Relaxed crystal structures

CaC4O4 (I41/amd), relaxed in r2SCAN+rVV10:
{"group": "I4_1/amd", "origin": 2, "cell": {"a": 6.862, "c": 10.194}, "sites": [["Ca", "4a", 0, 0.75, 0.125], ["C", "8e", 0, 0.25, 0.1746], ["C", "8e", 0, 0.25, 0.3158], ["O", "16h", 0, 0.0893, 0.1158]]}

Ca2SF2 (P-3m1), relaxed in r2SCAN+rVV10:
{"group": "P-3m1", "cell": {"a": 3.899, "c": 6.477}, "sites": [["Ca", "2d", "1/3", "2/3", 0.2587], ["S", "1a", 0, 0, 0], ["F", "2d", "1/3", "2/3", 0.6185]]}

Ca2(CO3)F2 (Pbcn), relaxed in r2SCAN+rVV10:
{"group": "Pbcn", "cell": {"a": 7.586, "b": 7.542, "c": 6.41}, "sites": [["Ca", "8d", 0.177, 0.1605, 0.0324], ["C", "4c", 0, 0.5262, 0.25], ["O", "4c", 0, 0.6978, 0.25], ["O", "8d", 0.1348, 0.4427, 0.1811], ["F", "8d", 0.1193, 0.1212, 0.3984]]}

CaC2O4 (Pmna), relaxed in r2SCAN+rVV10:
{"group": "Pmna", "cell": {"a": 7.336, "b": 6.173, "c": 9.534}, "sites": [["Ca", "4h", 0, 0.0915, 0.1801], ["C", "4e", 0.3939, 0, 0], ["C", "4h", 0, 0.433, 0.9306], ["O", "4h", 0, 0.2299, 0.9462], ["O", "4h", 0, 0.4675, 0.1828], ["O", "8i", 0.1823, 0.0511, 0.387]]}
